Relaxed structures: R3m GeTe(11-20) on P42/nmc ZrO2(001)

3 cells of GeTe(11-20) on 6 of ZrO2(001), with [1-100] along [100]; the film is strained by +0.3% and −0.6% in the plane and +0.0% along its normal. The learned potential PET-MAD placed the film on the substrate, for up to three pairs of terminations. DFT then relaxed up to 6 Å on each side of the interface, with the rest of the substrate held and the rest of the film rigid, and the same atoms of each slab alone.

The interface (33 Ge, 84 O, 33 Te and 42 Zr atoms), relaxed in r2SCAN+rVV10:
192
Lattice="7.1917 0 0 0 10.7875 0 0 0 56" pbc="T T F"
O 1.779 0.008 7.546
O 5.375 0.008 7.546
O 1.779 3.604 7.546
O 5.375 3.604 7.546
O 1.779 7.199 7.546
O 5.375 7.199 7.546
Zr 1.781 1.804 8.494
Zr 5.377 1.804 8.494
Zr 1.781 5.4 8.494
Zr 5.377 5.4 8.494
Zr 1.781 8.995 8.494
Zr 5.377 8.995 8.494
O 3.58 1.808 9.431
O 7.176 1.808 9.431
O 3.58 5.404 9.431
O 7.176 5.404 9.431
O 3.58 9 9.431
O 7.176 9 9.431
O 1.781 0.009 10.163
O 5.377 0.009 10.163
O 1.781 3.605 10.163
O 5.377 3.605 10.163
O 1.781 7.201 10.163
O 5.377 7.201 10.163
Zr 3.577 0.001 11.133
Zr 7.173 0.001 11.133
Zr 3.577 3.597 11.133
Zr 7.173 3.597 11.133
Zr 3.577 7.193 11.133
Zr 7.173 7.193 11.133
O 3.589 1.799 12.139
O 7.185 1.799 12.139
O 3.589 5.395 12.139
O 7.185 5.395 12.139
O 3.589 8.991 12.139
O 7.185 8.991 12.139
O 1.796 0 12.743
O 5.392 0 12.743
O 1.796 3.596 12.743
O 5.392 3.596 12.743
O 1.796 7.192 12.743
O 5.392 7.192 12.743
Zr 1.798 1.798 13.753
Zr 5.394 1.798 13.753
Zr 1.798 5.394 13.753
Zr 5.394 5.394 13.753
Zr 1.798 8.99 13.753
Zr 5.394 8.99 13.753
O 0 1.798 14.794
O 3.596 1.798 14.794
O 0 5.394 14.794
O 3.596 5.394 14.794
O 0 8.99 14.794
O 3.596 8.99 14.794
O 1.798 0 15.312
O 5.394 0 15.312
O 1.798 3.596 15.312
O 5.394 3.596 15.312
O 1.798 7.192 15.312
O 5.394 7.192 15.312
Zr 0 0 16.354
Zr 3.596 0 16.354
Zr 0 3.596 16.354
Zr 3.596 3.596 16.354
Zr 0 7.192 16.354
Zr 3.596 7.192 16.354
O 0 1.798 17.395
O 3.596 1.798 17.395
O 0 5.394 17.395
O 3.596 5.394 17.395
O 0 8.99 17.395
O 3.596 8.99 17.395
O 1.798 0 17.913
O 5.394 0 17.913
O 1.798 3.596 17.913
O 5.394 3.596 17.913
O 1.798 7.192 17.913
O 5.394 7.192 17.913
Zr 1.798 1.798 18.954
Zr 5.394 1.798 18.954
Zr 1.798 5.394 18.954
Zr 5.394 5.394 18.954
Zr 1.798 8.99 18.954
Zr 5.394 8.99 18.954
O 3.595 5.353 19.941
O 7.187 8.96 19.936
O 0.004 1.784 19.977
O 3.597 1.809 19.964
O 7.188 5.433 19.984
O 3.594 9.006 20.003
O 5.373 0.006 20.562
O 1.759 3.616 20.56
O 5.39 3.595 20.552
O 1.814 7.189 20.568
O 5.359 7.209 20.608
O 1.772 10.781 20.562
Zr 3.596 3.61 21.546
Zr 0.025 7.177 21.54
Zr 3.584 0.012 21.558
Zr 7.181 0.046 21.57
Zr 7.183 3.63 21.57
Zr 3.6 7.263 21.616
O 3.241 1.791 22.478
O 6.905 1.847 22.54
O 3.53 5.428 22.475
O 7.107 8.995 22.453
O 6.931 5.4 22.558
O 3.343 9.049 22.625
O 1.465 0.061 23.341
O 5.027 3.549 23.305
O 1.566 3.652 23.303
O 1.463 7.134 23.305
O 5.183 10.777 23.287
O 5.029 7.289 23.464
Zr 1.3 8.989 24.148
Zr 1.86 1.846 24.224
Zr 5.457 1.792 24.228
Zr 4.859 5.389 24.215
Zr 1.235 5.378 24.322
Zr 4.884 9.086 24.387
O 3.627 1.676 25.09
O 3.102 5.452 25.131
O 6.783 8.981 25.097
O 0.016 1.842 25.214
O 6.642 5.118 25.158
O 3.023 8.967 25.292
Te 4.988 10.508 27.405
Te 2.37 3.408 27.521
Ge 2.834 8.925 27.508
Te 0.233 6.987 27.58
Ge 0.252 1.763 27.716
Ge 5.222 5.416 27.689
Ge 6.254 8.989 29.373
Ge 3.656 1.885 29.451
Te 6.067 3.422 29.541
Ge 1.401 5.395 29.465
Te 3.812 6.9 29.52
Te 1.386 10.55 29.507
Ge 0.186 1.913 31.737
Te 2.506 3.374 31.654
Ge 5.019 5.54 31.743
Te 0.129 6.999 31.686
Ge 2.608 9.161 31.721
Te 4.922 10.599 31.656
Ge 3.727 1.946 33.725
Te 6.094 3.408 33.729
Ge 1.329 5.542 33.725
Te 3.697 7.004 33.729
Ge 6.124 9.137 33.725
Te 1.3 10.6 33.729
Ge 0.131 1.946 35.813
Te 2.498 3.408 35.818
Ge 4.925 5.542 35.813
Te 0.101 7.004 35.818
Ge 2.528 9.137 35.813
Te 4.895 10.6 35.818
Ge 3.727 1.946 37.902
Te 6.094 3.408 37.906
Ge 1.329 5.542 37.902
Te 3.697 7.004 37.906
Ge 6.124 9.137 37.902
Te 1.3 10.6 37.906
Ge 0.131 1.946 39.991
Te 2.498 3.408 39.995
Ge 4.925 5.542 39.991
Te 0.101 7.004 39.995
Ge 2.528 9.137 39.991
Te 4.895 10.6 39.995
Ge 3.727 1.946 42.079
Te 6.094 3.408 42.084
Ge 1.329 5.542 42.079
Te 3.697 7.004 42.084
Ge 6.124 9.137 42.079
Te 1.3 10.6 42.084
Ge 0.216 1.952 44.069
Te 2.517 3.387 44.145
Ge 5.011 5.548 44.069
Te 0.119 6.983 44.145
Ge 2.613 9.144 44.069
Te 4.914 10.579 44.145
Te 6.114 3.357 46.335
Te 3.717 6.953 46.335
Te 1.319 10.549 46.335
Ge 3.765 1.754 46.531
Ge 1.368 5.35 46.531
Ge 6.162 8.946 46.531
Ge 0.317 1.766 48.14
Ge 5.112 5.362 48.14
Ge 2.714 8.958 48.14
Te 2.501 3.342 48.412
Te 0.104 6.938 48.412
Te 4.899 10.534 48.412

The strained slab of R3m GeTe(11-20) alone (33 Ge and 33 Te atoms), relaxed in r2SCAN+rVV10:
66
Lattice="7.1917 0 0 0 10.7875 0 0 0 34.56" pbc="T T F"
Te 2.423 3.224 6.862
Te 0.026 6.819 6.862
Te 4.821 10.416 6.862
Ge 0.271 1.668 7.077
Ge 5.066 5.264 7.077
Ge 2.668 8.86 7.077
Ge 3.687 1.639 8.724
Ge 1.29 5.234 8.724
Ge 6.084 8.83 8.725
Te 6.044 3.237 8.89
Te 3.647 6.833 8.89
Te 1.25 10.43 8.89
Te 2.439 3.271 11.028
Te 0.042 6.867 11.028
Te 4.837 10.463 11.027
Ge 0.144 1.839 11.135
Ge 4.939 5.435 11.135
Ge 2.541 9.031 11.135
Ge 3.646 1.841 13.104
Te 6.013 3.303 13.108
Ge 1.249 5.437 13.104
Te 3.616 6.899 13.108
Ge 6.043 9.033 13.104
Te 1.219 10.495 13.108
Ge 0.05 1.841 15.192
Te 2.417 3.303 15.197
Ge 4.845 5.437 15.192
Te 0.02 6.899 15.197
Ge 2.447 9.033 15.192
Te 4.815 10.495 15.197
Ge 3.646 1.841 17.281
Te 6.013 3.303 17.285
Ge 1.249 5.437 17.281
Te 3.616 6.899 17.285
Ge 6.043 9.033 17.281
Te 1.219 10.495 17.285
Ge 0.05 1.841 19.37
Te 2.417 3.303 19.374
Ge 4.845 5.437 19.37
Te 0.02 6.899 19.374
Ge 2.447 9.033 19.37
Te 4.815 10.495 19.374
Ge 3.646 1.841 21.458
Te 6.013 3.303 21.463
Ge 1.249 5.437 21.458
Te 3.616 6.899 21.463
Ge 6.043 9.033 21.458
Te 1.219 10.495 21.463
Ge 0.135 1.848 23.448
Ge 4.93 5.444 23.448
Ge 2.533 9.04 23.448
Te 2.436 3.282 23.524
Te 0.039 6.878 23.524
Te 4.833 10.474 23.524
Te 6.033 3.253 25.714
Te 3.636 6.849 25.714
Te 1.239 10.444 25.714
Ge 3.684 1.65 25.91
Ge 1.287 5.245 25.91
Ge 6.081 8.841 25.91
Ge 0.236 1.662 27.52
Ge 5.031 5.258 27.52
Ge 2.634 8.853 27.52
Te 2.421 3.238 27.791
Te 0.023 6.834 27.791
Te 4.818 10.43 27.791
